Relaxed point defects in Ca3GeO (Pnma)

Each is one defect in a periodic cell, named by the atoms that it adds and removes. Nearby atoms may have rearranged, and its site needn't be the most stable one. Unless it was free, the lattice is the bulk crystal's, which may come from another functional.

One Ca vacancy (Ca47Ge16O16), relaxed in r2SCAN:
79
Lattice="13.2972 0 0 -6.6486 -9.413 -6.6692 0 18.8261 0" pbc="T T T"
Ge -3.329 -7.049 -6.665
O 6.636 -0.003 -6.659
O -0.01 9.413 -6.659
O 6.635 9.412 -6.658
Ca -0.022 -7.069 -6.552
Ca 6.641 -7.063 -6.56
Ge 3.404 -2.445 -6.591
O -0.053 -0.008 -6.622
Ca 6.628 2.347 -6.578
Ge 3.389 2.46 -6.602
Ca 1.763 -0.055 -5.208
Ca -1.644 -0.059 -5.067
Ca 4.875 9.319 -5.115
Ca -4.951 -4.666 -5.035
Ca -1.637 -4.653 -4.982
Ca 1.689 -4.629 -5.033
Ca 5.025 -4.621 -4.963
Ca -4.97 -0.072 -5.007
Ca -4.96 4.789 -5.028
Ca -1.635 4.759 -4.97
Ca 1.679 4.754 -5.026
Ca 4.997 4.772 -4.991
Ca 1.603 9.341 -4.957
Ca -1.724 9.352 -4.98
Ca 5.058 -0.094 -4.929
Ca 8.174 9.36 -4.763
Ca -3.305 2.344 -3.454
Ca 3.324 2.349 -3.441
Ge 6.575 6.96 -3.409
O -3.278 9.405 -3.389
Ca 3.35 11.761 -3.431
Ge 6.586 11.883 -3.398
Ge 0.008 -2.36 -3.331
Ge 6.667 -2.338 -3.316
Ca 10.009 -2.346 -3.275
O -3.315 0 -3.345
O 3.334 -0.001 -3.345
Ge 6.655 2.329 -3.327
Ge 0.002 2.362 -3.344
O 3.315 4.705 -3.327
O 9.957 4.707 -3.323
Ge 0.002 7.045 -3.334
O 3.338 9.41 -3.348
Ge -0.002 11.765 -3.327
O 3.315 14.117 -3.328
O 9.964 14.118 -3.326
Ca 3.289 -2.351 -3.244
Ca 3.323 7.061 -3.214
Ca 9.804 11.695 -3.247
Ca 9.813 7.131 -3.095
Ca 5.236 9.473 -1.81
Ca -1.617 0.067 -1.728
Ca 8.279 4.528 -1.698
Ca 1.633 4.621 -1.696
Ca 1.682 9.499 -1.65
Ca 1.634 14.033 -1.696
Ca 11.613 14.041 -1.652
Ca 8.28 14.187 -1.698
Ca 1.679 0.075 -1.648
Ca 4.982 0.068 -1.65
Ca 8.33 0.053 -1.648
Ca 4.963 4.665 -1.642
Ca 11.6 4.662 -1.638
Ca 11.418 9.474 -1.56
Ca 4.952 14.036 -1.629
Ca 6.808 7.13 -0.237
Ca 0.005 7.062 -0.126
Ca 6.82 11.694 -0.087
Ca 0.029 16.474 -0.087
Ca 6.61 16.48 -0.063
Ge 9.96 2.334 -0.013
O 0.007 4.705 -0.01
O 6.662 4.707 -0.013
Ge 3.32 7.044 -0.002
Ge 3.319 11.769 -0.007
O 0.008 14.118 -0.01
O 6.655 14.118 -0.011
Ge 3.317 16.465 -0.009
Ge 9.953 16.48 -0.022

La in place of one Ca atom (Ca119Ge40LaO40, charge +1), relaxed in r2SCAN:
200
Lattice="13.2972 -9.413 6.6692 13.2972 9.413 6.6692 -6.6486 -9.413 13.3383" pbc="T T T"
Ca 1.593 -0.289 1.775
Ge -0.05 -2.371 3.33
Ge 6.608 -2.353 3.318
O 3.323 -0.01 3.333
Ca 3.373 -2.368 3.619
Ca 5.082 -4.903 4.912
Ca 5.08 0.193 4.906
Ca 8.4 -4.895 5.09
Ca 8.398 0.195 5.089
Ca 8.397 4.512 5.088
Ca 0.01 -2.358 6.419
Ca 6.664 -2.351 6.403
Ge 10.057 -7.06 6.651
O 0 -4.71 6.668
O 6.653 -4.708 6.669
O 13.296 -4.653 6.67
Ge 3.28 -2.355 6.68
Ge 9.926 -2.342 6.658
O 6.646 0.002 6.664
Ge 10.008 2.354 6.655
O 13.296 9.36 6.67
Ca 6.626 -7.06 6.933
La 13.28 -7.059 6.917
Ca 6.627 2.353 6.933
Ca 13.28 2.353 6.926
Ca -1.754 -4.542 8.24
Ca 4.889 -4.516 8.239
Ca 4.891 -0.19 8.239
Ca 11.538 -0.178 8.246
Ca 11.54 4.884 8.248
Ca 11.517 -9.703 8.258
Ca 11.517 -4.416 8.258
Ca 1.569 -4.522 8.429
Ca 8.202 -4.513 8.441
Ca 14.891 -4.417 8.443
Ca 8.216 -0.182 8.424
Ca 14.871 -0.173 8.43
Ca 14.872 4.879 8.43
Ca 3.314 -7.059 9.744
Ca 9.968 -7.059 9.737
Ca 16.594 -7.059 9.744
Ca 9.957 2.353 9.739
Ca 16.616 2.353 9.746
Ca -3.366 -7.059 9.777
O 9.972 -9.422 10.001
Ge 0.039 -7.059 10.015
Ge 6.703 -7.059 10.007
Ge 13.344 -7.057 9.997
O 3.326 -4.706 10
O 9.972 -4.696 10
O 16.62 -4.695 10.002
Ge 6.604 -2.35 9.99
Ge 19.906 -2.354 9.988
Ge 13.247 -2.336 9.997
O 3.324 0.002 10
O 9.966 0.004 10.005
O 16.627 0.003 10.005
Ge 6.688 2.354 10.006
Ge 13.339 2.354 10.013
O 9.966 4.702 10.005
O 16.627 4.704 10.005
Ca 3.335 -2.352 10.26
Ca 9.952 -2.338 10.295
Ca 16.669 -2.338 10.288
Ca -1.555 -9.239 11.561
Ca 5.081 -9.232 11.572
Ca 11.726 -9.237 11.579
Ca -1.556 -4.88 11.562
Ca 5.08 -4.888 11.573
Ca 11.725 -4.881 11.58
Ca 18.376 -4.899 11.576
Ca 5.08 0.187 11.569
Ca 11.726 0.189 11.578
Ca 18.381 0.196 11.58
Ca 11.724 4.518 11.58
Ca 1.76 -9.23 11.76
Ca 8.405 -9.217 11.765
Ca 15.064 -9.245 11.775
Ca 1.759 -4.889 11.759
Ca 8.403 -4.902 11.763
Ca 15.063 -4.874 11.774
Ca 8.393 0.207 11.762
Ca 15.05 0.187 11.763
Ca 21.698 0.188 11.76
Ca 15.049 4.52 11.762
Ca 6.669 -11.765 13.072
Ca 6.669 -2.355 13.072
Ca 19.961 -2.356 13.073
Ca 13.308 -2.348 13.088
Ge 3.28 -11.762 13.341
O -0.005 -9.412 13.331
O 6.65 -9.412 13.334
O 13.301 -9.413 13.331
Ge -3.328 -7.058 13.318
Ge 3.369 -7.058 13.319
Ge 10.033 -7.058 13.312
Ge 16.658 -7.058 13.316
O -0.005 -4.707 13.33
O 6.65 -4.707 13.334
O 13.301 -4.705 13.33
O 19.943 -4.709 13.333
Ge 3.279 -2.359 13.342
Ge 16.577 -2.353 13.349
Ge 23.224 -2.366 13.329
O 6.644 0.002 13.337
O 13.297 0.004 13.337
O 19.95 0.001 13.339
Ge 10.006 2.355 13.342
Ge 16.664 2.355 13.328
Ge 9.932 -11.766 13.355
Ge 9.932 -2.355 13.355
Ca -0.018 -7.06 13.576
Ca 6.625 -7.059 13.593
Ca 13.295 -7.059 13.593
Ca 13.287 2.353 13.597
Ca 4.878 -13.917 14.888
Ca -1.748 -9.6 14.913
Ca 4.896 -9.6 14.907
Ca 11.55 -9.585 14.906
Ca 4.897 -4.519 14.908
Ca 11.551 -4.535 14.907
Ca 18.19 -4.517 14.91
Ca 4.877 -0.202 14.887
Ca 11.54 -0.164 14.908
Ca 18.184 -0.191 14.906
Ca 8.224 -13.931 15.083
Ca 1.568 -9.582 15.085
Ca 8.217 -9.596 15.095
Ca 14.865 -9.599 15.102
Ca 1.568 -4.537 15.084
Ca 8.219 -4.524 15.094
Ca 14.866 -4.52 15.1
Ca 21.514 -4.524 15.092
Ca 8.222 -0.189 15.085
Ca 14.865 -0.184 15.099
Ca 21.498 -0.193 15.111
Ca 3.311 -7.06 16.399
Ca 9.968 -7.06 16.4
Ca 16.608 -7.06 16.403
O 3.323 -14.112 16.667
O 9.975 -14.111 16.669
Ge 6.606 -11.765 16.658
Ge 13.256 -11.766 16.661
O 3.319 -9.407 16.663
O 9.978 -9.406 16.665
Ge 0.029 -7.058 16.661
Ge 6.695 -7.059 16.673
Ge 13.344 -7.059 16.677
O 3.319 -4.713 16.663
O 9.978 -4.714 16.664
O 16.621 -4.708 16.669
Ge 6.607 -2.356 16.658
Ge 13.256 -2.354 16.661
Ge 19.901 -2.358 16.66
O 9.975 -0.008 16.669
O 16.623 0 16.669
Ca 3.295 -11.751 16.902
Ca 10.018 -11.749 16.898
Ca 3.296 -2.369 16.903
Ca 10.019 -2.37 16.897
Ca 16.632 -2.355 16.929
Ca 23.25 -2.368 16.964
Ca 5.071 -14.202 18.21
Ca 5.071 -9.218 18.24
Ca 11.731 -9.224 18.244
Ca 5.07 -4.901 18.24
Ca 11.73 -4.896 18.245
Ca 18.376 -4.893 18.239
Ca 8.424 -14.204 18.409
Ca 8.409 -9.214 18.424
Ca 15.055 -9.223 18.432
Ca 8.407 -4.906 18.423
Ca 15.054 -4.898 18.43
Ca 21.689 -4.913 18.43
Ca 8.426 0.085 18.411
Ca 13.32 -11.762 19.748
Ca 6.662 -11.716 19.736
Ca 6.662 -2.403 19.736
Ca 13.32 -2.358 19.748
Ge 9.933 -11.759 20.003
O 6.648 -9.4 20.003
O 13.297 -9.41 20.004
Ge 10.02 -7.059 20
Ge 16.665 -7.059 20.008
O 6.648 -4.721 20.003
O 13.297 -4.71 20.004
O 19.941 -4.708 20.007
Ge 9.934 -2.363 20.004
Ca 13.279 -7.06 20.265
Ca 19.915 -7.06 20.283
Ca 11.551 -13.932 21.584
Ca 11.542 -9.6 21.575
Ca 11.544 -4.52 21.578
Ca 14.865 -9.576 21.764
Ca 14.866 -4.544 21.763
Ca 16.649 -7.06 23.101
O 16.621 -9.42 23.336
Ge 13.353 -7.059 23.356
Ge 19.987 -7.059 23.394
Ca 18.369 -9.33 24.878

La in place of one Ca atom (Ca47Ge16LaO16, charge +1), relaxed in HSE06:
80
Lattice="-13.2972 0 0 -6.6486 -9.413 6.6692 -6.6486 9.413 6.6692" pbc="T T T"
Ca -1.764 -0.266 1.591
Ca -8.389 -0.185 1.584
Ca -11.697 -0.27 1.762
Ca -5.081 -0.183 1.76
Ca -9.997 2.354 3.062
Ca -3.313 2.354 3.058
O -16.619 -4.7 3.336
O -9.968 -4.7 3.336
Ge -13.331 -2.366 3.335
Ge -6.679 -2.351 3.33
O -9.976 -0.001 3.332
O -3.318 0 3.329
Ge -13.264 2.353 3.305
Ge -6.614 2.353 3.317
Ca -16.605 -2.347 3.584
Ca -9.97 -2.349 3.59
Ca -14.862 -4.883 4.91
Ca -8.231 -4.798 4.888
Ca -14.874 0.186 4.921
Ca -8.227 0.201 4.911
Ca -14.876 4.521 4.924
Ca -8.229 4.506 4.914
Ca -11.551 -4.892 5.085
Ca -18.18 -4.796 5.063
Ca -18.192 0.202 5.083
Ca -11.541 0.187 5.098
Ca -18.195 4.505 5.081
Ca -11.544 4.521 5.095
Ca -13.284 -2.352 6.418
Ca -6.639 -2.305 6.419
Ca -6.639 7.012 6.418
Ca -13.284 7.059 6.418
Ge -16.636 -7.058 6.649
Ge -9.887 -7.057 6.648
O -13.295 -9.409 6.669
O -19.942 -4.66 6.67
O -13.295 -4.71 6.67
Ge -16.652 -2.347 6.667
Ge -10.009 -2.343 6.668
O -13.295 0.004 6.669
O -6.646 0.018 6.667
Ge -16.577 2.354 6.67
Ge -9.944 2.355 6.674
O -13.295 4.703 6.669
O -6.646 4.689 6.667
Ge -16.652 7.053 6.667
Ge -10.009 7.05 6.667
O -19.942 9.368 6.669
La -19.945 -7.06 6.902
Ca -13.31 -7.06 6.917
Ca -19.951 2.353 6.924
Ca -13.302 2.354 6.939
Ca -15.051 -0.188 8.237
Ca -15.049 4.896 8.239
Ca -15.034 -4.521 8.256
Ca -8.409 -4.439 8.264
Ca -8.4 -0.157 8.251
Ca -8.397 4.865 8.253
Ca -11.726 -4.523 8.426
Ca -18.342 -4.437 8.429
Ca -18.364 -0.156 8.426
Ca -11.715 -0.183 8.415
Ca -18.362 4.863 8.424
Ca -11.713 4.89 8.412
Ca -16.582 2.354 9.785
Ca -10.012 2.353 9.793
O -16.624 -4.705 10.001
O -9.967 -4.706 9.999
Ge -13.327 -2.355 9.999
Ge -19.979 -2.34 10.004
O -23.267 -0.007 10.006
O -16.616 -0.006 10.005
Ge -19.906 2.353 10.012
Ge -13.262 2.354 10.048
Ca -23.254 -2.359 10.254
Ca -16.618 -2.357 10.259
Ca -14.876 0.093 11.554
Ca -21.508 0.177 11.577
Ca -24.824 0.09 11.736
Ca -18.196 0.185 11.757

La in place of one Ca atom (Ca47Ge16LaO16, atomic moments summing to 0.3 μB), relaxed in HSE06:
80
Lattice="-13.2972 0 0 -6.6486 -9.413 6.6692 -6.6486 9.413 6.6692" pbc="T T T"
Ca -1.763 -0.263 1.587
Ca -8.387 -0.186 1.581
Ca -11.696 -0.269 1.762
Ca -5.082 -0.186 1.761
Ca -9.984 2.349 3.064
Ca -3.314 2.349 3.063
O -16.615 -4.705 3.334
O -9.967 -4.706 3.333
Ge -13.329 -2.373 3.331
Ge -6.675 -2.355 3.329
O -9.974 -0.005 3.33
O -3.315 -0.005 3.326
Ge -13.256 2.348 3.3
Ge -6.611 2.351 3.318
O -9.975 4.701 3.33
Ca -16.598 -2.352 3.576
Ca -9.974 -2.354 3.581
Ca -14.861 -4.878 4.912
Ca -8.23 -4.782 4.886
Ca -14.871 0.173 4.92
Ca -8.22 0.179 4.907
Ca -14.878 4.524 4.926
Ca -8.228 4.519 4.914
Ca -11.548 -4.885 5.084
Ca -18.177 -4.78 5.061
Ca -18.187 0.181 5.083
Ca -11.536 0.169 5.101
Ca -18.192 4.518 5.08
Ca -11.54 4.528 5.096
Ca -13.28 -2.358 6.419
Ca -6.636 -2.31 6.428
Ca -6.634 7.015 6.429
Ca -13.28 7.053 6.419
Ge -16.64 -7.067 6.644
Ge -9.886 -7.066 6.642
O -19.94 -4.664 6.666
O -13.292 -4.717 6.669
Ge -16.648 -2.349 6.663
Ge -10.002 -2.346 6.664
O -19.94 0.013 6.666
O -13.293 -0.001 6.669
Ge -16.575 2.347 6.666
Ge -9.949 2.348 6.668
O -13.293 4.696 6.668
O -6.644 4.686 6.665
Ge -10.003 7.047 6.668
Ge -16.642 7.05 6.666
O -19.939 9.365 6.668
O -13.292 9.412 6.668
La -19.949 -7.062 6.892
Ca -13.307 -7.066 6.914
Ca -13.302 2.348 6.938
Ca -19.948 2.351 6.91
Ca -15.053 -0.19 8.231
Ca -8.399 -0.152 8.248
Ca -15.047 4.889 8.237
Ca -15.033 -4.53 8.255
Ca -8.409 -4.456 8.261
Ca -8.393 4.85 8.252
Ca -11.72 -4.529 8.423
Ca -18.338 -4.449 8.424
Ca -18.362 -0.151 8.427
Ca -11.712 -0.188 8.413
Ca -18.356 4.849 8.417
Ca -11.705 4.885 8.406
Ca -16.573 2.348 9.788
Ca -10.01 2.348 9.797
O -23.261 -4.713 9.996
Ge -13.326 -2.362 9.994
Ge -19.974 -2.349 9.998
O -23.264 -0.012 10.004
O -16.613 -0.011 10.003
Ge -19.905 2.352 10.012
Ge -13.259 2.351 10.053
Ca -23.245 -2.366 10.241
Ca -16.625 -2.363 10.247
Ca -14.871 0.065 11.549
Ca -21.501 0.163 11.571
Ca -24.82 0.063 11.734
Ca -18.191 0.17 11.757

P in place of one Ge atom (Ca120Ge39O40P, charge +1), relaxed in r2SCAN:
200
Lattice="13.2972 -9.413 6.6692 13.2972 9.413 6.6692 -6.6486 -9.413 13.3383" pbc="T T T"
Ca 1.536 -0.224 1.796
Ge -0.048 -2.357 3.326
Ge 6.6 -2.346 3.32
O 3.32 0.013 3.314
Ca 3.339 -2.355 3.604
Ca 5.08 -4.893 4.91
Ca 5.075 0.193 4.91
Ca 8.409 -4.893 5.101
Ca 8.4 0.185 5.093
Ca 8.398 4.521 5.092
Ca 0.021 -2.352 6.408
Ca 6.662 -2.352 6.408
Ge 10.028 -7.058 6.659
O -0.001 -4.707 6.672
O 6.649 -4.706 6.669
Ge 3.28 -2.352 6.679
Ge 9.93 -2.354 6.674
O 6.647 0.002 6.666
O 13.299 -0.003 6.67
Ge 10.005 2.354 6.653
O 13.299 4.709 6.67
Ca 6.634 -7.06 6.931
Ca 13.233 -7.06 6.938
Ca 6.634 2.353 6.939
Ca 13.277 2.353 6.93
Ca 11.527 -9.611 8.236
Ca -1.755 -4.506 8.24
Ca 4.893 -4.518 8.244
Ca 11.528 -4.508 8.237
Ca 4.893 -0.189 8.244
Ca 11.539 -0.19 8.242
Ca 11.54 4.897 8.243
Ca 1.571 -4.52 8.43
Ca 8.211 -4.519 8.435
Ca 8.217 -0.185 8.431
Ca 14.862 -0.183 8.435
Ca 14.863 4.89 8.434
Ca 14.834 -4.482 8.464
Ca -3.318 -7.06 9.695
Ca 9.956 -7.06 9.742
Ca 16.603 -7.06 9.722
Ca 9.962 2.353 9.744
Ca 16.613 2.354 9.743
Ca 3.318 -7.06 9.751
O 3.323 -9.413 10.006
O 9.974 -9.413 10.003
Ge 0.021 -7.059 10.032
Ge 6.693 -7.059 10.015
Ge 13.365 -7.059 9.992
O 3.323 -4.706 10.006
O 9.975 -4.707 10.003
O 16.617 -4.72 9.983
Ge 6.604 -2.353 9.996
Ge 13.249 -2.351 9.995
Ge 19.897 -2.361 9.991
O 3.325 0.001 10.006
O 9.973 0 10.005
O 16.622 -0.002 10.003
Ge 6.694 2.353 10.016
Ge 13.34 2.354 10.013
O 9.972 4.707 10.005
O 16.622 4.709 10.003
Ca 3.339 -2.351 10.266
Ca 9.978 -2.351 10.269
Ca 16.636 -2.352 10.273
Ca -1.552 -9.249 11.564
Ca 5.084 -9.232 11.577
Ca 11.733 -9.229 11.574
Ca -1.553 -4.87 11.565
Ca 5.082 -4.888 11.578
Ca 11.732 -4.891 11.575
Ca 18.372 -4.9 11.58
Ca 5.084 0.187 11.577
Ca 11.729 0.184 11.576
Ca 18.378 0.187 11.579
Ca 11.728 4.523 11.577
Ca 1.762 -9.233 11.766
Ca 8.407 -9.224 11.768
Ca 15.061 -9.218 11.776
Ca 1.761 -4.886 11.765
Ca 8.406 -4.895 11.767
Ca 15.06 -4.901 11.775
Ca 8.405 0.191 11.768
Ca 15.052 0.192 11.767
Ca 21.707 0.186 11.771
Ca 15.051 4.514 11.766
Ca 6.669 -11.767 13.079
Ca 6.669 -2.353 13.079
Ca 13.319 -2.354 13.076
Ca 19.959 -2.354 13.078
O -6.629 -9.4 13.346
O -0.016 -9.403 13.337
O 6.649 -9.413 13.34
O 13.3 -9.411 13.338
P -3.249 -7.06 13.32
Ge 3.357 -7.059 13.328
Ge 10.028 -7.058 13.324
Ge 16.668 -7.058 13.325
O -0.016 -4.718 13.337
O 6.649 -4.707 13.34
O 13.3 -4.708 13.338
O 19.944 -4.709 13.335
Ge 16.576 -2.356 13.348
Ge 23.227 -2.354 13.344
O 6.65 0.002 13.346
O 13.297 0 13.341
O 19.946 0 13.339
Ge 10.018 2.355 13.328
Ge 16.658 2.354 13.339
Ge 3.279 -11.765 13.351
Ge 9.93 -11.77 13.351
Ge 3.279 -2.357 13.351
Ge 9.93 -2.353 13.351
Ca 0.003 -7.06 13.582
Ca 6.63 -7.06 13.596
Ca 13.281 -7.06 13.609
Ca 13.276 2.353 13.602
Ca 4.889 -13.923 14.909
Ca -1.741 -9.618 14.925
Ca 4.895 -9.602 14.914
Ca 11.54 -9.606 14.91
Ca 4.896 -4.518 14.915
Ca 11.541 -4.513 14.911
Ca 18.191 -4.517 14.914
Ca 4.887 -0.196 14.907
Ca 11.542 -0.201 14.907
Ca 18.189 -0.188 14.912
Ca 8.215 -13.933 15.108
Ca 1.574 -9.594 15.095
Ca 8.218 -9.597 15.099
Ca 14.863 -9.6 15.106
Ca 1.575 -4.526 15.094
Ca 8.219 -4.522 15.098
Ca 14.864 -4.519 15.106
Ca 21.515 -4.522 15.099
Ca 8.214 -0.187 15.109
Ca 14.867 -0.186 15.1
Ca 21.507 -0.187 15.105
Ca 3.317 -7.06 16.413
Ca 9.967 -7.06 16.411
Ca 16.615 -7.06 16.41
Ge 0.016 -7.058 16.648
O 3.33 -14.12 16.676
O 9.977 -14.137 16.694
Ge 6.61 -11.77 16.667
Ge 13.249 -11.773 16.67
O 3.321 -9.411 16.672
O 9.973 -9.415 16.676
Ge 6.692 -7.059 16.681
Ge 13.346 -7.06 16.688
O 3.321 -4.708 16.672
O 9.974 -4.704 16.676
O 16.622 -4.707 16.676
Ge 6.609 -2.351 16.667
Ge 19.901 -2.355 16.665
Ge 13.249 -2.349 16.67
O 9.977 0.016 16.693
Ca 3.333 -11.765 16.931
Ca 9.974 -11.767 16.935
Ca 3.332 -2.355 16.931
Ca 9.974 -2.353 16.936
Ca 16.636 -2.355 16.935
Ca 23.274 -2.355 16.938
Ca 5.09 -14.295 18.241
Ca 5.076 -9.229 18.249
Ca 11.734 -9.229 18.242
Ca 5.075 -4.89 18.25
Ca 11.734 -4.891 18.242
Ca 18.38 -4.893 18.247
Ca 8.4 -9.219 18.43
Ca 15.059 -9.221 18.441
Ca 8.399 -4.9 18.429
Ca 15.058 -4.898 18.439
Ca 21.7 -4.897 18.435
Ca 8.419 -14.325 18.45
Ca 8.42 0.204 18.452
Ca 6.667 -11.766 19.741
Ca 6.666 -2.354 19.741
Ca 13.322 -11.764 19.753
Ca 13.323 -2.356 19.752
O 6.669 -14.133 20.015
Ge 9.93 -11.799 20.024
O 13.296 -9.415 20.009
Ge 10.016 -7.058 19.996
Ge 16.673 -7.059 20.013
O 13.296 -4.705 20.009
O 19.947 -4.708 20.016
Ge 9.927 -2.321 20.025
Ca 13.277 -7.06 20.271
Ca 19.93 -7.06 20.277
Ca 11.557 -13.915 21.596
Ca 11.542 -9.606 21.582
Ca 11.542 -4.512 21.583
Ca 14.864 -9.593 21.774
Ca 14.865 -4.527 21.774
Ca 16.612 -7.06 23.091
O 16.626 -9.413 23.345
Ge 13.343 -7.059 23.358
Ge 20.03 -7.06 23.384
Ca 18.387 -9.238 24.91

P in place of one Ge atom (Ca48Ge15O16P, charge +1), relaxed in HSE06:
80
Lattice="-13.2972 0 0 -6.6486 -9.413 6.6692 -6.6486 9.413 6.6692" pbc="T T T"
Ca -8.385 -0.205 1.586
Ca -1.762 -0.2 1.567
Ca -11.762 -0.232 1.789
Ca -5.079 -0.181 1.752
Ca -9.99 2.351 3.053
Ca -3.328 2.351 3.062
O -16.618 -4.727 3.349
Ge -13.343 -2.365 3.328
Ge -6.683 -2.357 3.32
O -9.979 0.011 3.306
O -3.325 -0.003 3.328
Ge -13.233 2.354 3.318
Ge -6.641 2.356 3.306
Ca -16.627 -2.358 3.592
Ca -9.957 -2.356 3.595
Ca -14.851 -4.866 4.891
Ca -8.213 -4.888 4.903
Ca -14.862 0.182 4.898
Ca -8.222 0.189 4.902
Ca -14.864 4.522 4.901
Ca -8.226 4.516 4.906
Ca -18.177 -4.91 5.103
Ca -11.533 -4.886 5.091
Ca -18.197 0.189 5.08
Ca -11.538 0.187 5.098
Ca -18.197 4.516 5.083
Ca -11.536 4.517 5.099
Ca -13.278 -2.352 6.411
Ca -6.636 -2.353 6.391
Ca -13.278 7.055 6.411
Ca -6.637 7.057 6.391
P -16.55 -7.062 6.641
Ge -9.929 2.349 6.642
O -19.924 -9.401 6.669
O -13.314 -9.403 6.661
Ge -9.932 -7.064 6.653
O -19.925 -4.723 6.67
O -13.314 -4.72 6.661
Ge -16.662 -2.392 6.678
Ge -10.01 -2.348 6.673
O -13.298 0 6.666
O -6.647 -0.001 6.659
Ge -16.583 2.351 6.654
O -13.298 4.703 6.666
O -6.648 4.704 6.66
Ge -16.662 7.1 6.677
Ge -10.011 7.061 6.675
Ca -20.003 -7.062 6.939
Ca -13.285 -7.061 6.907
Ca -19.96 2.352 6.933
Ca -13.304 2.352 6.935
Ca -8.413 -4.509 8.235
Ca -15.053 -0.196 8.236
Ca -8.399 -0.199 8.234
Ca -15.054 4.9 8.235
Ca -8.402 4.903 8.233
Ca -15.033 -4.503 8.255
Ca -11.723 -4.528 8.417
Ca -18.376 -0.186 8.422
Ca -11.731 -0.181 8.433
Ca -18.374 4.892 8.419
Ca -11.728 4.885 8.429
Ca -18.408 -4.477 8.455
Ca -16.627 2.352 9.747
Ca -9.959 2.351 9.683
O -16.627 -4.721 9.974
O -9.974 -4.708 9.999
Ge -13.331 -2.359 9.988
Ge -19.989 -2.348 9.997
O -23.266 0.015 10.016
O -16.618 -0.001 9.997
Ge -19.928 2.356 10.029
Ge -13.219 2.353 10.04
O -16.619 4.705 9.997
Ca -23.275 -2.353 10.261
Ca -16.605 -2.353 10.265
Ca -21.497 0.158 11.557
Ca -14.858 0.18 11.569
Ca -24.826 0.2 11.771
Ca -18.184 0.178 11.757

P in place of one Ge atom (Ca48Ge15O16P, atomic moments summing to 0.3 μB), relaxed in HSE06:
80
Lattice="-13.2972 0 0 -6.6486 -9.413 6.6692 -6.6486 9.413 6.6692" pbc="T T T"
Ca -8.401 -0.18 1.567
Ca -1.77 -0.206 1.559
Ca -11.763 -0.218 1.792
Ca -5.084 -0.176 1.759
Ca -9.996 2.351 3.075
Ca -3.319 2.351 3.066
Ge -13.339 -2.364 3.334
Ge -6.686 -2.352 3.321
O -9.977 0.01 3.307
O -3.324 -0.004 3.327
Ge -13.238 2.35 3.319
Ge -6.634 2.35 3.301
Ca -16.633 -2.359 3.587
Ca -9.952 -2.357 3.572
Ca -14.842 -4.865 4.883
Ca -8.198 -4.881 4.892
Ca -14.856 0.17 4.893
Ca -8.213 0.177 4.895
Ca -14.857 4.53 4.895
Ca -8.214 4.525 4.897
Ca -18.163 -4.923 5.115
Ca -11.528 -4.873 5.092
Ca -18.187 0.188 5.089
Ca -11.529 0.168 5.105
Ca -18.188 4.514 5.088
Ca -11.532 4.533 5.103
Ca -13.284 -2.354 6.427
Ca -6.624 -2.356 6.397
Ca -13.284 7.055 6.427
Ca -6.624 7.057 6.396
Ge -9.93 2.352 6.644
O -19.924 -9.402 6.67
P -16.547 -7.062 6.657
Ge -9.934 -7.062 6.655
O -19.923 -4.724 6.67
O -13.31 -4.721 6.66
Ge -16.66 -2.389 6.673
Ge -10.012 -2.355 6.661
O -13.295 -0.001 6.667
O -6.646 -0.003 6.66
Ge -16.581 2.351 6.664
O -13.295 4.702 6.667
O -6.646 4.704 6.659
Ge -16.659 7.088 6.672
Ge -10.012 7.055 6.661
Ca -20.014 -7.063 6.931
Ca -13.28 -7.062 6.888
Ca -19.97 2.351 6.92
Ca -13.297 2.351 6.915
Ca -15.047 -4.532 8.239
Ca -8.416 -4.505 8.23
Ca -15.06 -0.183 8.225
Ca -8.405 -0.205 8.226
Ca -15.059 4.884 8.228
Ca -8.403 4.907 8.227
Ca -11.731 -4.536 8.427
Ca -18.379 -0.179 8.426
Ca -11.737 -0.178 8.443
Ca -18.378 4.88 8.425
Ca -11.736 4.879 8.441
Ca -18.41 -4.495 8.46
Ca -9.951 2.351 9.688
Ca -16.628 2.351 9.764
O -16.625 -4.722 9.977
O -9.972 -4.708 9.997
Ge -13.335 -2.361 9.99
Ge -19.987 -2.347 10.004
O -23.264 0.016 10.017
O -16.615 -0.002 9.996
Ge -13.221 2.349 10.024
Ge -19.923 2.351 10.014
O -23.264 4.686 10.017
O -16.615 4.704 9.997
Ca -16.601 -2.355 10.241
Ca -23.281 -2.352 10.256
Ca -21.489 0.154 11.551
Ca -14.846 0.169 11.56
Ca -24.81 0.211 11.787
Ca -18.174 0.162 11.762
O -19.959 0.009 13.329
